Relaxed structures from a DFT study of N on O's site in amorphous In-Zn oxide (In:Zn = 5:1)

They can include metastable forms and reference structures, such as a clean host or a free molecule. Learned potentials proposed many of the starting structures, and made any amorphous part.

A periodic cell (In60NO101Zn12, charge +1), relaxed in r2SCAN:
174
Lattice="13.2524 0 0 0 13.2524 0 0 0 13.2524" pbc="T T T"
O 12.249 5.455 0.027
In 10.837 6.978 0.042
In 6.85 9.664 0.014
O 4.317 2.303 0.098
O 4.757 9.878 0.231
In 7.487 6.452 0.257
O 6.358 4.716 0.439
Zn 4.26 11.699 0.355
In 10.086 11.476 0.602
O 11.396 2.846 0.708
O 6.028 12.685 0.768
O 8.791 13.214 0.797
O 1.714 4.121 0.928
Zn 9.785 4.315 1.004
O 1.53 9.272 1.316
O 3.062 12.929 1.322
O 6.847 8.078 1.352
O 8.413 10.483 1.433
O 11.69 10.229 1.518
In 10.141 1.368 1.611
In 4.79 1.019 1.711
In 12.973 12.009 1.72
In 1.625 2.212 1.795
In 12.694 4.555 1.848
In 2.373 5.938 1.828
In 12.971 8.311 1.907
O 8.764 2.943 2.047
O 8.4 5.695 2.045
O 10.972 7.644 2.017
O 11.044 12.78 2.083
In 6.933 4.116 2.336
O 3.551 7.651 2.374
In 7.24 11.993 2.444
O 0.526 0.591 2.539
O 0.433 6.306 2.67
Zn 10.194 9.519 2.653
O 10.854 4.722 2.843
O 5.955 2.366 2.948
O 3.231 1.801 3.066
Zn 7.312 8.588 3.054
O 0.415 3.302 3.234
In 2.314 9.364 3.298
O 0.887 11.312 3.278
In 2.416 12.841 3.35
In 9.858 6.544 3.412
O 5.523 12.975 3.469
O 3.084 5.049 3.636
O 10.842 1.699 3.75
O 8.335 13.193 3.7
O 3.465 11.018 3.762
O 6.773 10.383 3.908
In 9.62 3.385 3.992
O 5.781 4.857 3.957
O 9.102 8.464 3.952
O 0.118 8.891 3.974
In 4.432 6.883 4.134
In 4.296 3.27 4.201
O 10.731 10.672 4.239
In 12.924 1.487 4.282
Zn 1.238 4.65 4.34
In 10.265 12.818 4.267
O 6.461 7.496 4.505
In 6.728 1.09 4.621
In 12.822 10.859 4.832
O 8.921 5.252 4.858
In 5.164 11.357 4.884
O 1.659 0.682 5.131
O 2.799 8.192 5.076
O 8.244 2.428 5.248
O 11.212 7.161 5.184
O 12.199 12.93 5.228
In 0.109 7.469 5.443
Zn 7.026 9.1 5.492
In 6.896 5.585 5.591
In 10.367 9.153 5.74
O 5.099 1.903 5.836
O 13.178 2.908 5.83
O 1.052 5.722 5.899
O 3.207 3.79 6.092
O 4.83 6.253 6.206
O 1.226 10.583 6.17
O 6.423 12.696 6.196
O 5.289 9.501 6.416
O 9.609 13.07 6.361
O 3.79 11.799 6.503
In 1.802 2.342 6.583
In 9.949 6.055 6.597
O 8.517 9.748 6.624
In 3.108 9.6 6.713
In 1.831 12.526 6.665
O 11.703 10.552 6.777
In 2.859 6.009 6.853
In 9.191 2.082 7.036
In 8.115 11.81 6.955
O 7.883 6.787 7.137
O 6.664 4.243 7.256
In 11.509 12.759 7.349
N 10.065 4.117 7.378
O 0.212 8.179 7.435
In 4.817 0.211 7.455
In 4.817 3.394 7.472
In 12.124 3.399 7.576
In 5.496 7.752 7.65
O 10.567 7.758 7.706
O 2.709 0.868 7.804
O 11.165 1.564 7.899
O 3.341 7.795 7.948
In 0.125 10.231 8.1
O 0.252 12.592 8.062
In 8.692 8.391 8.428
O 0.755 2.757 8.455
O 3.143 4.826 8.61
O 12.651 5.142 8.562
O 9.443 4.317 8.715
O 2.189 10.14 8.705
O 8.552 1.443 8.825
O 5.297 1.858 8.803
In 12.391 7.155 8.868
O 7.776 11.753 8.935
In 7.412 5.246 8.97
O 6.748 8.894 9
O 5.665 6.388 9.254
In 1.23 4.594 9.445
O 4.704 12.419 9.356
O 10.933 12.427 9.38
In 1.123 0.959 9.492
Zn 7.104 2.148 9.745
In 6.153 10.854 9.776
O 8.749 6.618 9.925
In 2.564 8.331 9.889
In 10.384 1.339 9.98
O 1.059 6.812 10.042
O 9.533 9.48 10.035
O 12.715 10.03 10.095
Zn 4.15 5.624 10.198
O 4.531 9.722 10.239
In 3.02 11.212 10.418
In 9.273 11.573 10.399
O 2.624 1.884 10.649
O 7.095 3.911 10.569
In 10.145 5.145 10.644
Zn 5.593 7.991 10.582
O 1.337 12.474 10.618
In 4.398 0.866 10.65
O 12.483 1.029 10.776
O 11.52 6.867 10.79
O 10.899 3.241 10.915
In 12.525 12.098 10.913
O 3.861 7.309 11.212
Zn 8.599 8.086 11.171
O 9.134 0.228 11.294
In 11.287 9.143 11.309
O 0.757 4.204 11.429
O 4.064 4.267 11.446
O 6.278 1.391 11.454
O 2.173 9.574 11.657
O 7.292 11.123 11.695
O 10.839 11.201 11.948
O 3.664 12.559 11.944
In 0.428 6.388 12.036
O 6.894 7.899 11.996
In 12.54 2.702 12.14
In 5.782 3.434 12.189
In 2.546 3.219 12.34
In 7.422 13.2 12.463
Zn 1.852 13.161 12.622
O 9.372 5.508 12.71
O 9.725 8.563 12.657
O 12.72 8.288 12.822
Zn 0.704 9.931 12.837
O 1.076 1.708 13.045
O 0.301 11.849 12.985
In 3.314 8.428 13.127
O 2.086 6.765 13.219

A periodic cell (In60NO101Zn12, charge +1), relaxed in HSE06:
174
Lattice="13.2524 0 0 0 13.2524 0 0 0 13.2524" pbc="T T T"
O 12.273 5.475 0.046
In 10.861 6.99 0.04
In 6.838 9.661 0.005
O 4.333 2.295 0.084
O 4.75 9.87 0.232
In 7.493 6.451 0.269
O 6.404 4.695 0.425
Zn 4.279 11.711 0.35
In 10.068 11.488 0.609
O 8.838 0.007 0.747
O 11.408 2.85 0.702
O 6.039 12.71 0.769
O 1.774 4.118 0.924
Zn 9.778 4.325 1.016
O 6.881 8.084 1.342
O 3.074 12.939 1.326
O 1.502 9.26 1.352
O 8.352 10.538 1.379
O 11.66 10.242 1.505
In 10.161 1.38 1.614
In 4.786 1.03 1.703
In 12.95 12.009 1.73
In 1.62 2.229 1.801
In 12.682 4.548 1.848
In 2.422 5.93 1.806
In 13.005 8.263 1.945
O 11.024 7.61 2.027
O 8.778 2.945 2.063
O 8.402 5.691 2.052
O 11.038 12.787 2.094
In 6.94 4.107 2.331
O 3.559 7.64 2.379
In 7.219 11.989 2.45
O 0.524 0.603 2.54
O 0.48 6.257 2.665
Zn 10.268 9.502 2.681
O 5.965 2.358 2.926
O 10.856 4.727 2.851
O 3.234 1.819 3.051
Zn 7.313 8.595 3.055
O 0.414 3.319 3.231
In 2.33 9.384 3.295
O 0.859 11.321 3.284
In 2.388 12.855 3.33
In 9.856 6.542 3.412
O 5.542 12.977 3.465
O 3.128 5.054 3.63
O 3.449 11.059 3.742
O 8.344 13.164 3.692
O 10.853 1.708 3.75
O 9.122 8.466 3.918
O 6.74 10.383 3.911
In 9.626 3.387 3.992
O 5.819 4.828 3.967
O 0.124 8.869 4.006
In 4.311 3.274 4.18
In 4.419 6.923 4.15
In 12.93 1.494 4.289
Zn 1.244 4.753 4.256
O 10.748 10.67 4.263
In 10.272 12.822 4.273
O 6.452 7.505 4.502
In 6.751 1.085 4.597
In 12.826 10.857 4.849
O 8.931 5.252 4.859
In 5.143 11.378 4.866
O 2.871 8.281 5.044
O 1.662 0.687 5.125
O 8.285 2.391 5.246
O 11.193 7.178 5.21
O 12.196 12.933 5.229
In 0.065 7.49 5.511
Zn 6.991 9.117 5.503
In 6.896 5.615 5.579
O 5.126 1.89 5.773
In 10.355 9.162 5.755
O 13.181 2.885 5.852
O 1.105 5.783 5.854
O 3.246 3.765 6.133
O 4.82 6.273 6.198
O 1.222 10.587 6.191
O 6.41 12.682 6.198
O 9.613 13.038 6.364
O 5.286 9.505 6.458
O 3.774 11.793 6.491
In 1.802 2.351 6.593
In 9.932 6.047 6.606
O 8.513 9.747 6.621
In 1.818 12.533 6.647
In 3.108 9.608 6.721
O 11.709 10.546 6.784
In 2.878 5.962 6.881
In 9.212 2.099 7.039
In 8.105 11.807 6.951
O 7.889 6.786 7.129
O 6.676 4.268 7.239
In 4.904 3.306 7.388
N 10.079 4.122 7.397
In 11.508 12.757 7.351
In 4.806 0.158 7.466
O 0.171 8.19 7.479
In 12.126 3.387 7.581
O 10.544 7.736 7.723
In 5.465 7.754 7.663
O 2.705 0.859 7.784
O 11.165 1.559 7.896
O 3.316 7.792 7.936
O 0.252 12.593 8.049
In 0.12 10.243 8.119
In 8.677 8.379 8.434
O 0.749 2.745 8.472
O 12.674 5.154 8.506
O 9.456 4.367 8.702
O 3.064 4.863 8.652
O 2.179 10.125 8.719
O 8.57 1.482 8.819
O 5.305 1.814 8.763
In 12.361 7.141 8.89
O 7.767 11.723 8.923
In 7.397 5.243 8.971
O 6.741 8.879 9.003
O 5.651 6.38 9.241
O 4.698 12.4 9.364
O 10.934 12.433 9.38
In 1.131 0.949 9.492
In 1.187 4.597 9.462
Zn 7.098 2.121 9.75
In 6.152 10.838 9.785
O 8.718 6.601 9.939
In 2.539 8.316 9.876
In 10.383 1.335 9.979
O 9.521 9.476 10.036
O 1.018 6.829 10.074
O 12.688 10.055 10.104
Zn 4.132 5.609 10.19
O 4.528 9.724 10.246
In 3.004 11.192 10.428
In 9.271 11.571 10.379
O 7.059 3.897 10.546
Zn 5.593 7.976 10.58
O 1.321 12.465 10.613
In 4.402 0.833 10.656
O 2.638 1.848 10.66
In 10.124 5.143 10.657
O 12.476 1.027 10.786
O 11.482 6.858 10.787
O 10.895 3.245 10.911
In 12.512 12.104 10.925
O 9.097 0.219 11.242
O 3.844 7.314 11.19
Zn 8.601 8.076 11.179
In 11.275 9.16 11.315
O 0.752 4.195 11.439
O 6.265 1.373 11.45
O 4.059 4.278 11.472
O 2.159 9.564 11.657
O 7.268 11.126 11.688
O 3.647 12.538 11.938
O 6.892 7.893 12.004
O 10.821 11.214 11.953
In 12.538 2.698 12.133
In 0.445 6.394 12.06
In 5.774 3.433 12.181
In 2.556 3.201 12.337
In 7.43 13.194 12.46
Zn 1.843 13.162 12.629
O 9.387 5.527 12.725
O 9.74 8.554 12.654
O 12.714 8.283 12.819
Zn 0.698 9.92 12.863
O 0.295 11.845 13.006
O 1.077 1.722 13.053
In 3.33 8.431 13.075
O 2.097 6.791 13.227

A periodic cell (In60NO101Zn12, net moment 1 μB), relaxed in r2SCAN:
174
Lattice="13.2524 0 0 0 13.2524 0 0 0 13.2524" pbc="T T T"
O 12.226 5.437 0
In 10.802 6.96 0.029
In 6.834 9.67 0.032
O 4.328 2.283 0.106
O 4.732 9.878 0.227
In 7.474 6.451 0.283
Zn 4.261 11.706 0.371
O 6.394 4.681 0.487
In 10.094 11.508 0.594
O 11.349 2.859 0.699
O 6.036 12.685 0.788
O 8.803 13.251 0.789
O 1.748 4.118 0.91
Zn 9.752 4.337 1.078
O 1.513 9.293 1.297
O 6.844 8.097 1.366
O 8.428 10.51 1.441
O 3.095 12.937 1.351
O 11.697 10.228 1.494
In 10.123 1.392 1.682
In 12.982 11.997 1.73
In 4.809 1.034 1.75
In 1.634 2.215 1.783
In 12.655 4.589 1.852
In 2.318 5.924 1.862
In 12.933 8.325 1.889
O 10.919 7.662 1.996
O 8.388 5.733 2.077
O 11.059 12.78 2.061
O 8.804 2.978 2.2
In 6.984 4.123 2.414
O 3.501 7.641 2.38
O 0.581 0.563 2.538
In 7.255 12.018 2.474
O 0.372 6.36 2.606
Zn 10.165 9.534 2.629
O 10.833 4.772 2.855
O 5.975 2.374 3.003
O 3.232 1.833 3.078
Zn 7.284 8.616 3.071
O 0.364 3.291 3.156
In 2.287 9.36 3.299
O 0.901 11.297 3.288
In 2.452 12.806 3.361
In 9.841 6.576 3.457
O 5.547 12.997 3.51
O 8.37 0.008 3.676
O 10.904 1.656 3.734
O 3.004 5.023 3.677
O 3.495 10.977 3.759
O 6.802 10.412 3.937
O 5.743 4.891 3.956
O 9.077 8.499 3.957
O 0.131 8.888 3.957
In 4.37 6.877 4.149
In 4.31 3.293 4.195
In 9.776 3.411 4.179
O 10.755 10.668 4.21
In 12.976 1.451 4.256
In 10.29 12.815 4.282
Zn 1.214 4.449 4.481
O 6.378 7.545 4.473
In 6.787 1.113 4.687
In 12.825 10.844 4.842
O 8.819 5.412 4.943
In 5.178 11.355 4.902
O 1.762 0.571 5.148
O 2.764 8.18 5.088
O 11.232 7.202 5.171
O 12.257 12.933 5.24
O 8.277 2.457 5.362
In 0.119 7.451 5.416
Zn 7.021 9.073 5.527
In 6.846 5.679 5.595
O 0.286 2.895 5.701
In 10.359 9.138 5.718
O 5.086 1.858 5.875
O 1.04 5.707 5.928
N 10.813 3.94 6.047
O 3.278 3.795 6.117
O 4.788 6.26 6.214
O 1.223 10.532 6.184
O 6.441 12.677 6.213
O 9.673 12.904 6.324
O 5.301 9.494 6.464
O 3.809 11.753 6.53
In 2.029 2.212 6.577
In 10.093 5.867 6.63
O 8.525 9.727 6.644
In 3.125 9.572 6.724
In 1.84 12.449 6.713
O 11.704 10.518 6.766
In 2.844 6.002 6.885
In 8.137 11.797 6.978
In 9.176 2.641 7.213
O 6.697 4.241 7.234
O 7.562 6.952 7.198
In 11.494 12.82 7.342
In 12.317 3.328 7.386
O 0.177 8.133 7.442
In 4.86 0.161 7.491
In 4.88 3.369 7.47
O 10.513 7.625 7.701
In 5.52 7.747 7.699
O 2.759 0.758 7.875
O 11.131 1.681 7.9
O 3.335 7.793 7.974
In 0.09 10.185 8.096
O 0.227 12.621 8.061
O 9.393 4.568 8.273
O 0.849 2.717 8.389
In 8.669 8.365 8.403
O 12.577 5.045 8.533
O 3.101 4.83 8.643
O 2.156 10.144 8.711
O 8.567 1.571 8.809
O 5.304 1.847 8.831
In 12.354 7.077 8.847
In 7.369 5.282 8.953
O 7.743 11.791 8.953
O 6.76 8.899 9.123
O 5.612 6.373 9.312
In 1.184 4.566 9.43
O 4.716 12.41 9.401
O 10.922 12.462 9.372
In 1.109 0.955 9.501
Zn 7.098 2.134 9.787
In 6.146 10.838 9.813
O 8.704 6.615 9.94
In 2.53 8.325 9.895
In 10.376 1.345 9.956
O 1.019 6.784 10.028
O 9.532 9.478 9.996
O 12.69 10.053 10.096
Zn 4.09 5.619 10.227
O 4.493 9.718 10.247
In 2.996 11.205 10.431
In 9.264 11.572 10.383
O 7.131 3.925 10.573
In 10.045 5.132 10.594
Zn 5.545 7.983 10.627
O 1.315 12.475 10.623
In 4.389 0.865 10.678
O 2.613 1.878 10.658
O 12.465 1.06 10.783
O 11.473 6.835 10.761
O 10.831 3.27 10.864
In 12.502 12.108 10.911
Zn 8.542 8.127 11.149
O 3.805 7.306 11.24
O 9.097 0.232 11.255
In 11.266 9.123 11.283
O 0.733 4.185 11.417
O 6.274 1.395 11.476
O 4.077 4.249 11.464
O 2.133 9.57 11.654
O 7.287 11.118 11.718
O 10.816 11.201 11.932
In 0.411 6.379 12.035
O 6.868 7.89 12.024
O 3.634 12.558 11.96
In 12.484 2.741 12.143
In 5.8 3.442 12.216
In 2.541 3.213 12.343
In 7.424 13.199 12.476
O 9.704 8.554 12.624
Zn 1.824 13.174 12.615
O 9.34 5.493 12.727
O 12.691 8.279 12.793
Zn 0.659 9.935 12.826
O 1.055 1.712 13.043
O 0.281 11.859 12.983
O 2.047 6.76 13.239
In 3.259 8.437 13.157

A periodic cell (In60NO101Zn12, net moment 1 μB), relaxed in HSE06:
174
Lattice="13.2524 0 0 0 13.2524 0 0 0 13.2524" pbc="T T T"
O 12.236 5.468 0.018
O 2.062 6.777 0.007
In 10.816 6.989 0.03
In 6.834 9.661 0.023
O 4.34 2.261 0.082
O 4.733 9.858 0.235
In 7.479 6.447 0.295
Zn 4.279 11.702 0.372
O 6.44 4.657 0.472
In 10.095 11.531 0.59
O 8.856 0.043 0.732
O 11.358 2.866 0.688
O 6.058 12.691 0.788
O 1.806 4.119 0.912
Zn 9.755 4.352 1.094
O 1.5 9.285 1.326
O 6.896 8.108 1.358
O 8.416 10.552 1.414
O 3.118 12.935 1.363
O 11.688 10.241 1.482
In 4.81 1.034 1.733
In 10.145 1.406 1.678
In 12.971 12.002 1.738
In 1.631 2.236 1.787
In 12.65 4.612 1.857
In 2.342 5.921 1.871
In 12.948 8.318 1.924
O 10.946 7.656 2.004
O 8.387 5.732 2.088
O 11.063 12.791 2.056
O 8.831 2.983 2.224
In 7.001 4.113 2.408
O 3.503 7.62 2.411
O 0.589 0.578 2.539
In 7.245 12 2.48
O 0.395 6.351 2.59
Zn 10.185 9.537 2.623
O 10.839 4.79 2.86
O 5.995 2.362 2.953
O 3.242 1.85 3.054
O 0.357 3.308 3.144
Zn 7.273 8.611 3.083
In 2.302 9.368 3.304
O 0.878 11.311 3.293
In 2.432 12.819 3.346
In 9.84 6.584 3.46
O 5.577 12.991 3.497
O 10.927 1.654 3.727
O 3.028 5.005 3.692
O 8.386 13.232 3.657
O 3.478 11.011 3.751
O 9.085 8.508 3.934
O 6.77 10.408 3.944
O 5.782 4.857 3.968
O 0.153 8.878 3.987
In 4.331 3.288 4.166
In 9.813 3.41 4.183
In 4.348 6.899 4.185
O 10.776 10.675 4.205
In 12.993 1.459 4.26
In 10.306 12.818 4.276
Zn 1.221 4.473 4.468
O 6.358 7.55 4.477
In 6.826 1.11 4.635
In 12.832 10.843 4.854
In 5.16 11.381 4.882
O 8.828 5.433 4.955
O 1.778 0.586 5.144
O 2.825 8.258 5.075
O 11.221 7.241 5.188
O 12.263 12.945 5.241
O 8.333 2.427 5.359
In 0.088 7.47 5.471
Zn 6.981 9.086 5.546
In 6.852 5.709 5.582
O 5.139 1.856 5.747
O 0.327 2.904 5.698
In 10.343 9.165 5.702
O 1.093 5.759 5.898
N 10.878 4.003 5.998
O 3.345 3.764 6.194
O 4.782 6.258 6.215
O 1.222 10.541 6.207
O 6.427 12.668 6.219
O 9.684 12.828 6.309
O 5.3 9.496 6.519
O 3.795 11.742 6.521
In 2.04 2.226 6.608
In 10.085 5.874 6.636
O 8.522 9.723 6.641
In 3.13 9.574 6.742
In 1.827 12.461 6.69
O 11.716 10.508 6.754
In 2.867 5.954 6.931
In 8.12 11.789 6.975
In 9.128 2.688 7.23
O 6.763 4.244 7.21
O 7.529 6.967 7.203
In 5.036 3.239 7.341
In 11.491 12.835 7.333
In 12.317 3.321 7.362
In 4.853 0.071 7.527
O 0.139 8.134 7.48
O 10.486 7.604 7.723
In 5.505 7.737 7.717
O 2.767 0.745 7.857
O 11.095 1.709 7.861
O 3.324 7.792 7.971
O 0.224 12.646 8.041
In 0.083 10.188 8.101
O 9.38 4.569 8.247
O 0.824 2.706 8.401
In 8.653 8.362 8.401
O 12.543 5.05 8.507
O 2.955 4.913 8.719
O 2.141 10.123 8.73
O 8.568 1.582 8.802
O 5.329 1.779 8.77
In 12.313 7.074 8.869
O 7.726 11.749 8.942
In 7.356 5.274 8.963
O 6.756 8.874 9.149
O 5.593 6.347 9.306
O 4.71 12.381 9.431
O 10.918 12.488 9.357
In 1.117 0.947 9.498
In 1.09 4.576 9.459
Zn 7.094 2.093 9.803
In 6.146 10.807 9.839
In 10.368 1.355 9.939
O 8.686 6.586 9.948
In 2.499 8.302 9.885
O 9.52 9.481 9.99
O 0.949 6.816 10.074
O 12.65 10.084 10.086
Zn 4.056 5.601 10.223
O 4.488 9.715 10.269
In 2.976 11.177 10.446
In 9.266 11.576 10.353
O 7.09 3.898 10.552
In 10.038 5.142 10.627
Zn 5.535 7.954 10.634
O 1.298 12.467 10.612
In 4.388 0.825 10.701
O 2.627 1.84 10.667
O 12.453 1.065 10.782
O 11.425 6.845 10.763
O 10.817 3.276 10.863
In 12.489 12.119 10.908
Zn 8.54 8.112 11.145
O 9.061 0.227 11.199
O 3.779 7.308 11.226
In 11.252 9.143 11.281
O 0.713 4.173 11.441
O 6.258 1.367 11.475
O 4.07 4.255 11.492
O 2.111 9.557 11.656
O 7.272 11.112 11.724
O 10.803 11.223 11.924
O 6.867 7.875 12.033
O 3.61 12.528 11.964
In 12.476 2.732 12.139
In 0.427 6.399 12.076
In 5.788 3.438 12.211
In 2.546 3.2 12.338
In 7.437 13.189 12.473
O 9.71 8.557 12.611
Zn 1.812 13.175 12.616
O 9.354 5.519 12.748
O 12.679 8.287 12.79
Zn 0.651 9.934 12.853
O 0.275 11.864 12.998
O 1.06 1.724 13.051
In 3.261 8.442 13.117

A periodic cell (In60NO101Zn12, charge -1), relaxed in r2SCAN:
174
Lattice="13.2524 0 0 0 13.2524 0 0 0 13.2524" pbc="T T T"
O 12.215 5.441 0.001
In 10.785 6.961 0.025
O 4.31 2.249 0.079
In 6.805 9.669 0.065
In 7.461 6.436 0.308
O 4.71 9.87 0.254
Zn 4.257 11.703 0.358
O 6.402 4.654 0.521
In 10.099 11.459 0.603
O 11.372 2.842 0.709
O 8.853 13.237 0.726
O 6.051 12.671 0.775
O 1.755 4.1 0.896
Zn 9.756 4.331 1.086
O 1.529 9.278 1.286
O 6.845 8.087 1.395
O 8.408 10.498 1.433
O 3.105 12.923 1.353
O 11.72 10.199 1.493
In 4.812 1.018 1.725
In 10.137 1.365 1.684
In 12.996 11.977 1.732
In 1.644 2.193 1.766
In 12.659 4.562 1.834
In 2.339 5.891 1.857
In 12.965 8.28 1.88
O 10.946 7.634 2.003
O 8.398 5.729 2.099
O 11.066 12.74 2.057
O 8.838 2.958 2.196
O 3.512 7.603 2.389
O 0.6 0.539 2.532
In 7.032 4.095 2.451
In 7.256 11.988 2.471
O 0.395 6.32 2.603
Zn 10.23 9.494 2.658
O 10.848 4.752 2.847
O 5.968 2.357 2.956
O 3.241 1.818 3.065
O 0.371 3.266 3.132
Zn 7.329 8.602 3.089
In 2.309 9.34 3.29
O 0.923 11.275 3.283
In 2.47 12.789 3.361
In 9.88 6.55 3.481
O 5.563 12.968 3.492
O 8.408 13.234 3.627
O 10.942 1.605 3.719
O 3.023 4.982 3.68
O 3.519 10.957 3.748
O 0.168 8.858 3.943
O 5.775 4.867 3.987
O 9.114 8.481 3.969
O 6.829 10.395 3.952
In 4.328 3.272 4.173
In 9.859 3.374 4.22
In 4.38 6.849 4.166
O 10.788 10.629 4.22
In 13.013 1.43 4.261
In 10.323 12.778 4.272
Zn 1.208 4.433 4.462
O 6.379 7.546 4.476
In 6.816 1.084 4.632
In 12.849 10.809 4.841
In 5.195 11.33 4.901
O 8.856 5.476 4.988
O 1.802 0.568 5.145
O 2.79 8.169 5.08
O 11.291 7.176 5.188
O 12.301 12.901 5.234
O 8.181 2.516 5.251
In 0.167 7.442 5.43
In 6.892 5.713 5.596
Zn 7.034 9.054 5.553
O 0.367 2.892 5.672
O 5.108 1.804 5.818
In 10.379 9.094 5.755
O 1.097 5.696 5.908
N 10.656 3.814 6.138
O 3.381 3.782 6.18
O 4.821 6.23 6.235
O 1.249 10.512 6.173
O 6.455 12.65 6.198
O 9.707 12.823 6.296
O 5.304 9.493 6.464
O 3.815 11.738 6.519
In 2.077 2.227 6.608
In 10.201 5.788 6.675
In 3.131 9.558 6.717
O 8.536 9.699 6.667
In 1.847 12.443 6.699
O 11.729 10.482 6.764
In 2.881 5.95 6.916
In 8.15 11.774 6.975
In 8.956 2.943 7.179
O 6.87 4.206 7.249
O 7.497 6.979 7.233
In 12.28 3.273 7.293
In 11.519 12.798 7.339
In 5.062 3.278 7.371
In 4.875 0.112 7.489
O 0.196 8.129 7.452
O 10.501 7.618 7.692
In 5.508 7.754 7.719
O 2.772 0.739 7.877
O 11.368 1.557 7.989
O 3.335 7.789 7.969
In 0.106 10.188 8.103
O 0.258 12.539 8.068
O 0.845 2.723 8.364
O 12.519 5.058 8.44
In 8.66 8.331 8.443
O 9.353 4.714 8.498
O 8.612 1.67 8.71
O 2.994 4.885 8.711
O 2.17 10.132 8.713
O 5.366 1.805 8.797
In 12.337 7.088 8.845
O 7.719 11.811 8.944
In 7.347 5.335 9.045
O 6.741 8.903 9.147
O 5.56 6.36 9.328
In 1.08 4.573 9.403
O 4.707 12.396 9.403
O 10.932 12.421 9.369
In 1.07 0.959 9.481
Zn 7.175 2.094 9.822
In 6.145 10.834 9.83
In 10.405 1.376 9.879
In 2.504 8.315 9.886
O 8.635 6.72 10.037
O 0.968 6.803 10.037
O 9.518 9.505 10.004
O 12.699 10.035 10.107
Zn 4.028 5.607 10.239
O 4.49 9.723 10.285
In 2.987 11.201 10.43
In 9.261 11.598 10.365
O 2.61 1.869 10.632
O 7.09 3.901 10.594
In 10.014 5.153 10.566
Zn 5.523 7.979 10.643
O 1.311 12.48 10.617
In 4.388 0.863 10.66
O 12.469 1.043 10.804
O 11.445 6.848 10.757
O 10.823 3.276 10.876
In 12.495 12.101 10.907
O 9.037 0.29 11.147
O 3.774 7.309 11.243
Zn 8.497 8.228 11.213
In 11.252 9.124 11.275
O 0.705 4.179 11.407
O 6.268 1.379 11.466
O 4.066 4.28 11.522
O 2.116 9.568 11.648
O 7.288 11.108 11.725
O 10.804 11.213 11.929
In 0.4 6.372 12.039
O 3.63 12.557 11.954
In 12.459 2.731 12.135
O 6.821 7.897 12.065
In 5.786 3.433 12.235
In 2.521 3.202 12.313
In 7.437 13.193 12.46
Zn 1.811 13.171 12.584
O 9.327 5.495 12.739
O 9.715 8.595 12.66
O 12.686 8.269 12.794
Zn 0.642 9.923 12.82
O 1.056 1.701 13.032
O 0.282 11.847 12.981
In 3.24 8.433 13.144
O 2.031 6.752 13.248
